Relaxed structures from a DFT study of an adatom of Au on free-standing monolayer GaSe

They can include metastable forms and reference structures, such as a clean host or a free molecule. Learned potentials proposed many of the starting structures, and made any amorphous part.

A slab (AuGa72Se72, charge +1), relaxed in HSE06:
145
Lattice="22.6561 0 0 -11.328 19.6207 0 0 0 21" pbc="T T F"
Se 0.026 2.173 7.324
Se 18.853 2.173 7.322
Se -1.888 5.49 7.29
Se -3.78 8.728 7.349
Se 0.005 8.728 7.35
Se -9.419 18.515 7.33
Se 5.643 18.515 7.331
Se 9.44 18.507 7.311
Se 3.786 2.181 7.37
Se 7.554 2.181 7.364
Se 11.325 2.181 7.364
Se 15.093 2.181 7.368
Se 1.898 5.452 7.363
Se 5.669 5.451 7.365
Se 9.44 5.45 7.363
Se 13.211 5.451 7.364
Se 16.982 5.453 7.361
Se 3.78 8.72 7.358
Se 7.553 8.719 7.36
Se 11.327 8.719 7.36
Se 15.101 8.72 7.357
Se -5.664 11.989 7.355
Se -1.888 11.993 7.353
Se 1.888 11.989 7.356
Se 5.664 11.987 7.356
Se 9.44 11.985 7.355
Se 13.217 11.987 7.356
Se -7.547 15.254 7.353
Se -3.774 15.26 7.356
Se -0.001 15.26 7.356
Se 3.771 15.254 7.353
Se 7.55 15.251 7.354
Se 11.33 15.251 7.354
Se -5.658 18.53 7.359
Se -1.888 18.531 7.362
Se 1.883 18.53 7.359
Ga -1.889 3.296 8.367
Ga 7.545 19.593 8.437
Ga 11.335 19.592 8.437
Ga 7.556 0 8.517
Ga 11.324 0.001 8.517
Ga 1.896 3.272 8.491
Ga 5.68 3.277 8.521
Ga 9.44 3.274 8.519
Ga 13.2 3.277 8.521
Ga 16.982 3.273 8.49
Ga 7.558 6.544 8.518
Ga 11.323 6.544 8.518
Ga -3.777 6.551 8.486
Ga 0 6.551 8.487
Ga 3.792 6.55 8.516
Ga 15.089 6.55 8.516
Ga -1.888 9.817 8.503
Ga 1.894 9.814 8.51
Ga 5.669 9.81 8.513
Ga 9.44 9.808 8.514
Ga 13.211 9.81 8.513
Ga 16.986 9.814 8.51
Ga -3.776 13.08 8.51
Ga 0 13.08 8.51
Ga 3.776 13.075 8.511
Ga 7.552 13.068 8.51
Ga 11.328 13.068 8.51
Ga 15.104 13.074 8.511
Ga -9.434 16.336 8.5
Ga -5.66 16.345 8.51
Ga -1.888 16.349 8.513
Ga 1.885 16.345 8.51
Ga 5.658 16.336 8.5
Ga 9.44 16.334 8.496
Ga -7.544 19.613 8.505
Ga 3.768 19.614 8.505
Ga -1.89 3.351 10.804
Ga -3.785 6.555 10.945
Ga 0.008 6.555 10.945
Ga 7.542 19.535 10.89
Ga 11.339 19.532 10.89
Ga 7.556 -0.001 10.974
Ga 11.324 0 10.974
Ga 2.009 3.341 10.962
Ga 5.694 3.28 10.979
Ga 9.44 3.275 10.976
Ga 13.187 3.28 10.978
Ga 16.874 3.338 10.962
Ga 7.56 6.547 10.976
Ga 11.321 6.547 10.976
Ga 3.803 6.564 10.974
Ga 15.078 6.563 10.974
Ga -1.888 9.816 10.959
Ga 1.894 9.814 10.967
Ga 5.671 9.814 10.971
Ga 9.44 9.809 10.971
Ga 13.209 9.814 10.97
Ga 16.987 9.814 10.966
Ga -3.776 13.08 10.967
Ga 0 13.08 10.967
Ga 3.776 13.074 10.968
Ga 7.552 13.066 10.967
Ga 11.328 13.066 10.967
Ga 15.105 13.074 10.968
Ga -5.661 16.345 10.967
Ga -1.888 16.348 10.97
Ga 1.885 16.345 10.967
Ga 5.657 16.331 10.958
Ga 9.44 16.307 10.96
Ga 13.224 16.33 10.958
Ga -7.542 19.615 10.961
Ga 3.767 19.616 10.961
Se -0.021 2.163 11.969
Se 18.901 2.163 11.973
Se 3.799 2.176 12.138
Se 7.56 2.178 12.137
Se 11.321 2.178 12.136
Se 15.082 2.176 12.137
Se -1.888 5.433 12.085
Se 1.894 5.476 12.13
Se 5.671 5.456 12.135
Se 9.44 5.452 12.134
Se 13.21 5.455 12.135
Se 16.987 5.475 12.13
Se -3.774 8.715 12.113
Se -0.002 8.715 12.114
Se 3.78 8.731 12.131
Se 7.554 8.724 12.13
Se 11.327 8.724 12.13
Se 15.1 8.73 12.131
Se -5.662 11.989 12.124
Se -1.888 11.987 12.121
Se 1.887 11.989 12.124
Se 5.664 11.991 12.127
Se 9.44 11.989 12.127
Se 13.216 11.991 12.126
Se -7.551 15.257 12.122
Se -3.776 15.258 12.124
Se 0.001 15.259 12.124
Se 3.776 15.257 12.122
Se 7.549 15.254 12.119
Se 11.331 15.254 12.119
Se -9.446 18.525 12.107
Se -5.667 18.529 12.123
Se -1.888 18.527 12.129
Se 1.892 18.529 12.123
Se 5.671 18.526 12.106
Se 9.44 18.535 12.086
Au 20.778 1.914 13.71

A slab (AuGa72Se72, net moment 1 μB), relaxed in HSE06:
145
Lattice="22.6561 0 0 -11.328 19.6207 0 0 0 21" pbc="T T F"
Se 0 2.179 7.127
Se 3.775 2.184 7.117
Se 7.552 2.18 7.119
Se 11.328 2.18 7.117
Se 15.105 2.18 7.119
Se 18.881 2.183 7.117
Se -1.887 5.45 7.122
Se 1.888 5.45 7.122
Se 5.664 5.451 7.119
Se 9.44 5.45 7.117
Se 13.216 5.45 7.117
Se 16.993 5.451 7.119
Se -3.775 8.721 7.12
Se 0 8.72 7.121
Se 3.776 8.721 7.121
Se 7.551 8.72 7.118
Se 11.328 8.721 7.118
Se 15.105 8.72 7.118
Se -5.664 11.991 7.121
Se -1.887 11.99 7.12
Se 1.888 11.99 7.121
Se 5.664 11.991 7.122
Se 9.436 11.989 7.116
Se 13.22 11.989 7.115
Se -7.552 15.261 7.123
Se -3.776 15.26 7.121
Se 0 15.26 7.12
Se 3.776 15.26 7.121
Se 7.552 15.261 7.124
Se 11.328 15.259 7.129
Se -9.439 18.532 7.128
Se -5.661 18.529 7.117
Se -1.887 18.53 7.119
Se 1.888 18.53 7.119
Se 5.662 18.529 7.117
Se 9.439 18.532 7.129
Ga 0.001 0 8.279
Ga 3.783 0.005 8.272
Ga 7.553 0 8.272
Ga 11.328 0 8.271
Ga 15.104 0 8.271
Ga 18.873 0.004 8.273
Ga -1.89 3.271 8.276
Ga 1.89 3.271 8.277
Ga 5.664 3.271 8.272
Ga 9.44 3.27 8.27
Ga 13.216 3.27 8.27
Ga 16.992 3.271 8.271
Ga -3.776 6.54 8.273
Ga 0 6.541 8.275
Ga 3.777 6.54 8.273
Ga 7.552 6.54 8.271
Ga 11.328 6.54 8.27
Ga 15.104 6.54 8.271
Ga -5.664 9.81 8.272
Ga -1.888 9.81 8.274
Ga 1.888 9.811 8.274
Ga 5.664 9.81 8.273
Ga 9.439 9.81 8.271
Ga 13.217 9.81 8.27
Ga -7.552 13.079 8.274
Ga -3.775 13.08 8.274
Ga 0 13.08 8.274
Ga 3.775 13.08 8.275
Ga 7.553 13.079 8.275
Ga 11.328 13.071 8.271
Ga -9.438 16.35 8.275
Ga -5.663 16.352 8.275
Ga -1.887 16.351 8.273
Ga 1.888 16.351 8.273
Ga 5.663 16.352 8.275
Ga 9.439 16.35 8.277
Ga -0.001 0.004 10.737
Ga 3.786 0.007 10.732
Ga 7.554 0 10.728
Ga 11.328 0 10.727
Ga 15.102 0 10.728
Ga 18.871 0.006 10.732
Ga -1.89 3.271 10.732
Ga 1.89 3.271 10.733
Ga 5.665 3.272 10.728
Ga 9.441 3.271 10.727
Ga 13.216 3.271 10.726
Ga 16.991 3.272 10.728
Ga -3.777 6.541 10.729
Ga 0 6.541 10.731
Ga 3.777 6.541 10.73
Ga 7.552 6.54 10.727
Ga 11.328 6.54 10.726
Ga 15.104 6.54 10.727
Ga -5.664 9.809 10.729
Ga -1.888 9.811 10.73
Ga 1.888 9.811 10.73
Ga 5.664 9.81 10.73
Ga 9.439 9.808 10.727
Ga 13.217 9.808 10.727
Ga -7.553 13.079 10.731
Ga -3.776 13.08 10.73
Ga 0 13.081 10.73
Ga 3.776 13.08 10.731
Ga 7.553 13.078 10.731
Ga 11.328 13.065 10.731
Ga -9.432 16.348 10.732
Ga -5.663 16.353 10.731
Ga -1.887 16.352 10.729
Ga 1.887 16.351 10.729
Ga 5.662 16.353 10.731
Ga 9.433 16.351 10.734
Se 0 2.182 11.887
Se 3.78 2.185 11.886
Se 7.554 2.181 11.88
Se 11.328 2.181 11.88
Se 15.103 2.181 11.879
Se 18.876 2.185 11.885
Se -1.889 5.451 11.883
Se 1.888 5.451 11.883
Se 5.666 5.452 11.882
Se 9.441 5.45 11.88
Se 13.216 5.45 11.879
Se 16.991 5.452 11.881
Se -3.776 8.721 11.882
Se 0 8.721 11.883
Se 3.776 8.721 11.883
Se 7.552 8.718 11.881
Se 11.328 8.72 11.879
Se 15.104 8.719 11.881
Se -5.664 11.99 11.882
Se -1.888 11.991 11.883
Se 1.888 11.991 11.883
Se 5.664 11.99 11.883
Se 9.438 11.984 11.886
Se 13.218 11.984 11.885
Se -7.55 15.259 11.886
Se -3.776 15.261 11.882
Se 0 15.261 11.882
Se 3.775 15.261 11.883
Se 7.55 15.259 11.886
Se 11.328 15.274 11.898
Se -9.449 18.524 11.901
Se -5.659 18.532 11.885
Se -1.886 18.531 11.881
Se 1.887 18.531 11.881
Se 5.659 18.532 11.885
Se 9.446 18.527 11.901
Au 11.375 17.363 13.885

A slab (AuGa72Se72, charge -1), relaxed in r2SCAN+rVV10:
145
Lattice="22.5035 0 0 -11.2517 19.4886 0 0 0 21" pbc="T T F"
Se 3.74 2.177 7.077
Se 7.496 2.162 7.088
Se 11.252 2.164 7.082
Se 15.009 2.162 7.086
Se 18.764 2.181 7.071
Se -1.87 5.408 7.107
Se 1.87 5.407 7.108
Se 5.623 5.415 7.09
Se 9.375 5.415 7.082
Se 13.129 5.415 7.082
Se 16.881 5.416 7.089
Se -3.748 8.664 7.1
Se 0 8.662 7.103
Se 3.748 8.664 7.1
Se 7.498 8.664 7.09
Se 11.252 8.669 7.088
Se 15.006 8.665 7.09
Se -5.629 11.918 7.108
Se -1.876 11.911 7.104
Se 1.876 11.911 7.104
Se 5.63 11.919 7.108
Se 9.361 11.914 7.076
Se 13.143 11.914 7.076
Se -3.759 15.157 7.109
Se 0 15.155 7.1
Se 3.759 15.157 7.108
Se -5.621 18.391 7.077
Se -1.876 18.402 7.09
Se 1.875 18.403 7.089
Se 5.619 18.389 7.071
Se 0 2.135 7.155
Se -7.527 15.174 7.155
Se 7.528 15.174 7.156
Se 11.251 15.168 7.178
Se -9.385 18.402 7.179
Se 9.382 18.403 7.175
Ga 5.613 3.243 8.246
Ga 9.374 3.247 8.24
Ga 13.131 3.247 8.239
Ga 16.892 3.243 8.244
Ga 7.499 6.498 8.246
Ga 11.252 6.5 8.24
Ga 15.005 6.498 8.246
Ga 9.375 9.76 8.246
Ga 13.129 9.76 8.246
Ga -3.762 19.48 8.246
Ga 0 19.486 8.246
Ga 3.763 19.48 8.244
Ga 3.78 0.018 8.276
Ga 18.717 0.021 8.275
Ga 1.879 3.239 8.277
Ga 20.623 3.239 8.276
Ga -3.749 6.494 8.256
Ga 0 6.495 8.266
Ga 3.749 6.494 8.256
Ga -5.627 9.748 8.256
Ga -1.874 9.745 8.262
Ga 1.875 9.745 8.262
Ga 5.628 9.748 8.256
Ga -3.752 12.994 8.267
Ga 0 12.992 8.262
Ga 3.753 12.994 8.267
Ga 7.512 12.994 8.278
Ga 11.252 12.958 8.277
Ga 14.992 12.994 8.278
Ga -5.632 16.249 8.278
Ga -1.878 16.241 8.256
Ga 1.879 16.241 8.256
Ga 5.632 16.25 8.276
Ga 13.111 16.249 8.367
Ga 9.392 16.253 8.367
Ga 11.248 19.471 8.367
Ga 1.881 3.237 10.71
Ga 5.612 3.24 10.678
Ga 9.375 3.247 10.671
Ga 13.131 3.247 10.67
Ga 16.894 3.238 10.675
Ga 20.622 3.236 10.709
Ga -3.751 6.494 10.687
Ga 0 6.493 10.697
Ga 3.752 6.494 10.688
Ga 7.499 6.498 10.677
Ga 11.252 6.5 10.671
Ga 15.006 6.498 10.676
Ga -5.628 9.745 10.688
Ga -1.875 9.744 10.693
Ga 1.876 9.745 10.693
Ga 5.629 9.746 10.688
Ga 9.378 9.762 10.678
Ga 13.127 9.762 10.678
Ga -3.753 12.994 10.698
Ga 0.001 12.993 10.693
Ga 3.754 12.995 10.697
Ga 7.515 12.995 10.71
Ga 11.254 13.036 10.706
Ga 14.991 12.994 10.711
Ga -1.877 16.243 10.688
Ga 1.878 16.244 10.687
Ga -5.632 16.251 10.711
Ga 5.634 16.253 10.71
Ga -7.535 19.468 10.706
Ga -3.764 19.481 10.678
Ga 0.001 19.486 10.676
Ga 3.768 19.481 10.675
Ga 7.546 19.464 10.705
Ga 9.405 16.259 10.815
Ga 13.1 16.256 10.813
Ga 11.25 19.456 10.815
Se 7.502 2.166 11.827
Se 11.253 2.168 11.828
Se 15.003 2.166 11.824
Se 5.631 5.413 11.836
Se 9.379 5.413 11.829
Se 13.126 5.413 11.828
Se 16.873 5.412 11.835
Se -3.752 8.661 11.845
Se 3.753 8.661 11.845
Se 7.505 8.659 11.836
Se 11.252 8.662 11.826
Se 15 8.658 11.836
Se 0.001 15.161 11.845
Se -1.873 18.411 11.837
Se 1.875 18.412 11.835
Se 0 2.184 11.886
Se 3.763 2.17 11.857
Se 18.741 2.169 11.856
Se -1.879 5.418 11.852
Se 1.879 5.418 11.852
Se 0.001 8.664 11.852
Se -5.623 11.905 11.853
Se -1.873 11.909 11.852
Se 1.875 11.909 11.852
Se 5.625 11.905 11.853
Se 9.38 11.899 11.857
Se 13.126 11.897 11.858
Se -7.485 15.149 11.887
Se 7.486 15.15 11.886
Se -3.744 15.159 11.853
Se 3.746 15.16 11.852
Se -5.615 18.415 11.858
Se 5.618 18.416 11.856
Se 11.253 15.152 11.999
Se -9.368 18.411 11.995
Se 9.378 18.406 12.01
Au 11.228 17.333 13.929

A slab (AuGa72Se72, charge -1), relaxed in r2SCAN+rVV10:
145
Lattice="22.5035 0 0 -11.2517 19.4886 0 0 0 21" pbc="T T F"
Se 11.252 2.167 7.046
Se 9.374 5.413 7.046
Se 13.129 5.413 7.046
Se -3.749 8.66 7.045
Se 3.748 8.66 7.045
Se 7.502 8.661 7.046
Se 11.251 8.664 7.046
Se 15.001 8.661 7.045
Se -5.626 11.912 7.045
Se -1.875 11.91 7.048
Se 1.875 11.91 7.048
Se 5.626 11.912 7.045
Se 0 15.158 7.048
Se -1.878 18.405 7.045
Se 1.877 18.405 7.045
Se 3.737 2.158 7.079
Se 7.491 2.165 7.063
Se 15.012 2.165 7.063
Se 18.766 2.158 7.079
Se -1.867 5.404 7.069
Se 1.866 5.404 7.069
Se 5.62 5.405 7.063
Se 16.883 5.405 7.063
Se 0 8.654 7.064
Se 9.381 11.919 7.063
Se 13.122 11.919 7.063
Se -7.505 15.17 7.069
Se -3.758 15.162 7.064
Se 3.757 15.162 7.064
Se 7.505 15.17 7.07
Se 11.251 15.173 7.079
Se -5.639 18.403 7.07
Se 5.638 18.403 7.07
Se 0 2.069 7.304
Se -9.461 18.454 7.304
Se 9.46 18.454 7.304
Ga 11.251 -0.001 8.201
Ga 5.606 3.237 8.233
Ga 9.372 3.246 8.208
Ga 13.131 3.246 8.208
Ga 16.898 3.237 8.233
Ga -3.743 6.495 8.215
Ga 0 6.486 8.236
Ga 3.742 6.495 8.215
Ga 7.497 6.494 8.208
Ga 11.251 6.496 8.203
Ga 15.006 6.494 8.207
Ga -5.625 9.745 8.201
Ga -1.877 9.744 8.209
Ga 1.877 9.743 8.209
Ga 5.625 9.745 8.201
Ga 9.376 9.749 8.208
Ga 13.127 9.749 8.208
Ga -7.499 13 8.215
Ga -3.753 12.991 8.209
Ga 0 12.993 8.206
Ga 3.752 12.991 8.209
Ga 7.498 13 8.215
Ga 11.252 13.016 8.233
Ga -5.635 16.246 8.236
Ga -1.875 16.243 8.209
Ga 1.875 16.243 8.209
Ga 5.635 16.246 8.237
Ga -3.756 19.483 8.215
Ga 3.756 19.483 8.215
Ga 3.763 0.008 8.282
Ga 18.74 0.008 8.282
Ga 1.888 3.255 8.281
Ga 20.615 3.256 8.281
Ga 9.377 16.226 8.281
Ga 13.126 16.225 8.281
Ga 0 0 8.799
Ga 11.251 -0.002 10.632
Ga 9.373 3.247 10.638
Ga 13.129 3.247 10.638
Ga -3.753 6.517 10.645
Ga 3.753 6.516 10.646
Ga 7.499 6.494 10.638
Ga 11.251 6.496 10.635
Ga 15.004 6.494 10.638
Ga -5.624 9.745 10.631
Ga -1.878 9.748 10.64
Ga 1.878 9.748 10.64
Ga 5.624 9.745 10.632
Ga 9.377 9.747 10.638
Ga 13.126 9.747 10.638
Ga -7.485 12.98 10.645
Ga -3.749 12.988 10.64
Ga 0 12.993 10.637
Ga 3.748 12.988 10.64
Ga 7.485 12.98 10.646
Ga -1.871 16.241 10.64
Ga 1.87 16.241 10.64
Ga -3.732 19.481 10.646
Ga 3.732 19.481 10.646
Ga 5.602 3.234 10.667
Ga 16.901 3.234 10.667
Ga -1.891 3.302 10.7
Ga 1.891 3.301 10.7
Ga 0 6.499 10.672
Ga 11.252 13.02 10.667
Ga -9.338 16.2 10.7
Ga -5.624 16.239 10.672
Ga 5.623 16.239 10.672
Ga 9.338 16.2 10.701
Ga -7.448 19.476 10.701
Ga 7.448 19.476 10.701
Ga -0.001 -0.001 11.411
Se 7.509 2.164 11.8
Se 11.251 2.165 11.792
Se 14.994 2.164 11.8
Se 5.628 5.421 11.8
Se 9.378 5.415 11.795
Se 13.125 5.415 11.794
Se 16.875 5.421 11.8
Se -1.903 5.48 11.843
Se 1.903 5.48 11.843
Se -3.759 8.68 11.801
Se 0 8.682 11.802
Se 3.758 8.68 11.801
Se 7.5 8.662 11.792
Se 11.252 8.659 11.795
Se 15.003 8.662 11.792
Se -5.614 11.894 11.801
Se -1.872 11.912 11.798
Se 1.871 11.912 11.798
Se 5.614 11.894 11.801
Se 9.371 11.904 11.8
Se 13.132 11.904 11.8
Se -7.458 15.101 11.843
Se -3.733 15.148 11.802
Se 3.733 15.148 11.802
Se 7.457 15.101 11.843
Se 0 15.154 11.798
Se -5.555 18.397 11.843
Se -1.856 18.404 11.801
Se 1.855 18.404 11.801
Se 5.554 18.397 11.843
Se 3.756 2.169 11.865
Se 18.748 2.169 11.865
Se 0 2.416 11.946
Se 11.252 15.152 11.865
Se -9.16 18.28 11.947
Se 9.159 18.28 11.948
Au -0.002 -0.001 13.955

A slab (AuGa72Se72, charge -1, net moment 2 μB), relaxed in r2SCAN+rVV10:
145
Lattice="22.5035 0 0 -11.2517 19.4886 0 0 0 21" pbc="T T F"
Se 0 2.167 7.189
Se 3.751 2.168 7.174
Se 7.501 2.165 7.182
Se 11.252 2.165 7.178
Se 15.003 2.166 7.182
Se 18.753 2.169 7.174
Se -1.873 5.414 7.183
Se 1.874 5.414 7.183
Se 5.627 5.416 7.178
Se 9.376 5.414 7.178
Se 13.128 5.414 7.178
Se 16.878 5.416 7.178
Se -3.75 8.662 7.181
Se 0 8.661 7.183
Se 3.751 8.662 7.182
Se 7.5 8.66 7.177
Se 11.252 8.662 7.181
Se 15.005 8.66 7.177
Se -5.625 11.912 7.183
Se -1.875 11.91 7.183
Se 1.876 11.91 7.183
Se 5.626 11.912 7.182
Se 9.374 11.909 7.174
Se 13.131 11.909 7.174
Se -7.499 15.157 7.188
Se -3.751 15.156 7.183
Se 0.001 15.158 7.181
Se 3.752 15.156 7.182
Se 7.5 15.157 7.188
Se 11.252 15.154 7.181
Se -9.374 18.408 7.187
Se -5.623 18.405 7.175
Se -1.873 18.406 7.178
Se 1.873 18.406 7.178
Se 5.623 18.405 7.174
Se 9.374 18.408 7.184
Ga -0.001 0 8.342
Ga 3.761 0.006 8.333
Ga 7.503 -0.001 8.339
Ga 11.252 0.001 8.337
Ga 15.001 -0.001 8.339
Ga 18.743 0.007 8.33
Ga -1.878 3.249 8.344
Ga 1.879 3.249 8.344
Ga 9.378 3.249 8.34
Ga 13.126 3.249 8.34
Ga 5.625 3.251 8.338
Ga 16.878 3.251 8.338
Ga -3.751 6.497 8.341
Ga 0 6.497 8.342
Ga 3.752 6.497 8.341
Ga 7.502 6.497 8.337
Ga 11.252 6.495 8.34
Ga 15.002 6.497 8.337
Ga -5.626 9.744 8.34
Ga -1.875 9.744 8.342
Ga 1.876 9.744 8.342
Ga 5.627 9.744 8.34
Ga 9.375 9.744 8.338
Ga 13.13 9.743 8.338
Ga -7.502 12.99 8.345
Ga -3.75 12.993 8.342
Ga 0 12.994 8.342
Ga 3.75 12.993 8.342
Ga 7.502 12.99 8.345
Ga 11.252 12.981 8.329
Ga -9.378 16.24 8.337
Ga -5.623 16.243 8.344
Ga -1.875 16.242 8.34
Ga 1.876 16.241 8.34
Ga 5.624 16.243 8.344
Ga 9.379 16.241 8.337
Ga 0.001 0.011 10.776
Ga 3.764 0.009 10.769
Ga 7.499 0.003 10.773
Ga 11.252 0.001 10.77
Ga 15.005 0.003 10.773
Ga 18.739 0.009 10.767
Ga -1.876 3.248 10.779
Ga 1.877 3.248 10.779
Ga 5.627 3.246 10.772
Ga 9.376 3.248 10.774
Ga 13.128 3.249 10.774
Ga 16.877 3.246 10.772
Ga -3.75 6.498 10.775
Ga 0 6.497 10.775
Ga 3.751 6.498 10.775
Ga 7.502 6.496 10.77
Ga 11.252 6.497 10.774
Ga 15.002 6.496 10.77
Ga -5.624 9.744 10.774
Ga -1.876 9.745 10.776
Ga 1.877 9.745 10.776
Ga 5.625 9.745 10.774
Ga 9.381 9.745 10.771
Ga 13.124 9.744 10.771
Ga -7.502 12.992 10.779
Ga -3.75 12.993 10.775
Ga 0 12.993 10.776
Ga 3.751 12.992 10.775
Ga 7.503 12.992 10.78
Ga 11.252 12.973 10.767
Ga -9.366 16.237 10.772
Ga -5.626 16.243 10.779
Ga -1.874 16.241 10.775
Ga 1.875 16.241 10.774
Ga 5.627 16.243 10.778
Ga 9.368 16.236 10.772
Se 0 2.166 11.939
Se 3.755 2.168 11.937
Se 7.503 2.167 11.933
Se 11.252 2.165 11.931
Se 15.001 2.167 11.933
Se 18.749 2.169 11.936
Se -1.875 5.415 11.934
Se 1.876 5.415 11.934
Se 5.629 5.413 11.929
Se 9.376 5.414 11.932
Se 13.128 5.414 11.932
Se 16.876 5.413 11.929
Se -3.75 8.662 11.935
Se 0 8.661 11.934
Se 3.751 8.662 11.934
Se 7.504 8.661 11.928
Se 11.252 8.659 11.933
Se 15.001 8.661 11.929
Se -5.625 11.91 11.934
Se -1.876 11.911 11.935
Se 1.877 11.911 11.935
Se 5.625 11.91 11.934
Se 9.377 11.905 11.937
Se 13.128 11.905 11.936
Se -7.501 15.158 11.939
Se -3.75 15.158 11.933
Se 0.001 15.158 11.935
Se 3.751 15.158 11.934
Se 7.502 15.158 11.938
Se 11.253 15.168 11.942
Se -9.382 18.403 11.942
Se -5.622 18.408 11.937
Se -1.874 18.409 11.93
Se 1.875 18.409 11.929
Se 5.623 18.409 11.937
Se 9.384 18.402 11.943
Au 11.211 17.271 13.826

A slab (AuGa72Se72, charge -1), relaxed in HSE06:
145
Lattice="22.6561 0 0 -11.328 19.6207 0 0 0 21" pbc="T T F"
Se 3.759 2.17 7.006
Se 7.54 2.18 6.973
Se 11.328 2.181 6.954
Se 15.115 2.18 6.973
Se 18.896 2.17 7.006
Se -1.88 5.437 6.986
Se 1.88 5.437 6.986
Se 5.658 5.44 6.973
Se 9.438 5.449 6.955
Se 13.218 5.449 6.955
Se 16.998 5.44 6.973
Se -3.774 8.718 6.954
Se 0 8.711 6.972
Se 3.774 8.718 6.954
Se 7.553 8.72 6.954
Se 11.328 8.723 6.955
Se 15.103 8.719 6.954
Se -5.665 11.993 6.954
Se -1.888 11.99 6.956
Se 1.888 11.99 6.956
Se 5.665 11.993 6.954
Se 9.445 12 6.973
Se 13.211 12 6.973
Se -7.559 15.274 6.986
Se -3.784 15.265 6.973
Se 0 15.261 6.956
Se 3.784 15.265 6.973
Se 7.559 15.274 6.986
Se 11.328 15.28 7.006
Se -5.679 18.53 6.986
Se -1.891 18.53 6.954
Se 1.891 18.53 6.954
Se 5.679 18.53 6.986
Se 0 2.068 7.237
Se -9.538 18.587 7.238
Se 9.537 18.587 7.238
Ga 11.328 -0.002 8.103
Ga 5.645 3.259 8.139
Ga 9.436 3.267 8.11
Ga 13.22 3.267 8.11
Ga 17.011 3.259 8.139
Ga -3.769 6.538 8.119
Ga 0 6.53 8.141
Ga 3.769 6.538 8.119
Ga 7.547 6.538 8.11
Ga 11.328 6.54 8.105
Ga 15.108 6.538 8.11
Ga -5.663 9.811 8.103
Ga -1.89 9.809 8.111
Ga 1.89 9.809 8.111
Ga 5.663 9.811 8.103
Ga 9.44 9.815 8.11
Ga 13.216 9.815 8.11
Ga -7.55 13.088 8.119
Ga -3.778 13.08 8.111
Ga 0 13.08 8.107
Ga 3.778 13.08 8.111
Ga 7.55 13.088 8.119
Ga 11.328 13.103 8.139
Ga -5.674 16.356 8.142
Ga -1.889 16.353 8.111
Ga 1.888 16.353 8.111
Ga 5.673 16.356 8.141
Ga -3.782 19.615 8.119
Ga 3.781 19.616 8.119
Ga 3.78 0.001 8.194
Ga 18.876 0 8.193
Ga -1.891 3.273 8.193
Ga 1.89 3.273 8.193
Ga -9.439 16.347 8.194
Ga 9.438 16.347 8.193
Ga 0 0 8.807
Ga -1.907 3.326 10.637
Ga 1.907 3.326 10.637
Ga 5.645 3.259 10.597
Ga 9.438 3.269 10.565
Ga 13.218 3.269 10.565
Ga 17.011 3.259 10.597
Ga 0 6.546 10.601
Ga 7.55 6.539 10.565
Ga 11.328 6.54 10.561
Ga 15.106 6.539 10.565
Ga -3.78 6.562 10.574
Ga 3.78 6.562 10.574
Ga -5.662 9.811 10.558
Ga -1.89 9.815 10.567
Ga 1.89 9.815 10.567
Ga 5.662 9.811 10.558
Ga 9.44 9.812 10.565
Ga 13.216 9.813 10.565
Ga -7.535 13.066 10.574
Ga -3.773 13.076 10.567
Ga 0 13.08 10.563
Ga 3.773 13.076 10.567
Ga 7.535 13.066 10.574
Ga 11.328 13.102 10.597
Ga -9.401 16.306 10.637
Ga -5.659 16.348 10.601
Ga 5.659 16.348 10.601
Ga 9.401 16.306 10.637
Ga -1.883 16.35 10.567
Ga 1.883 16.35 10.567
Ga -7.495 19.609 10.638
Ga -3.755 19.613 10.575
Ga 0 19.618 10.558
Ga 3.755 19.613 10.575
Ga 7.494 19.609 10.637
Ga 0 -0.001 11.525
Se 7.563 2.179 11.723
Se 11.328 2.179 11.712
Se 15.093 2.179 11.723
Se 5.668 5.46 11.723
Se 9.443 5.452 11.714
Se 13.213 5.452 11.714
Se 16.988 5.46 11.723
Se -3.784 8.741 11.721
Se 0 8.743 11.724
Se 3.784 8.741 11.722
Se 7.551 8.721 11.712
Se 11.328 8.717 11.714
Se 15.105 8.721 11.712
Se -5.651 11.973 11.722
Se -1.884 11.993 11.718
Se 1.884 11.993 11.718
Se 5.65 11.973 11.722
Se 9.433 11.981 11.723
Se 13.222 11.981 11.723
Se -3.756 15.249 11.724
Se 3.756 15.249 11.724
Se 0 15.256 11.718
Se -1.867 18.527 11.722
Se 1.866 18.527 11.722
Se 3.788 2.187 11.79
Se 18.868 2.187 11.79
Se -1.917 5.523 11.767
Se 1.917 5.523 11.767
Se -7.504 15.199 11.768
Se 7.503 15.199 11.767
Se 11.328 15.246 11.79
Se -5.587 18.519 11.768
Se 5.587 18.519 11.767
Se 0 2.46 11.89
Se -9.197 18.39 11.892
Se 9.197 18.391 11.891
Au 0 0 14.046
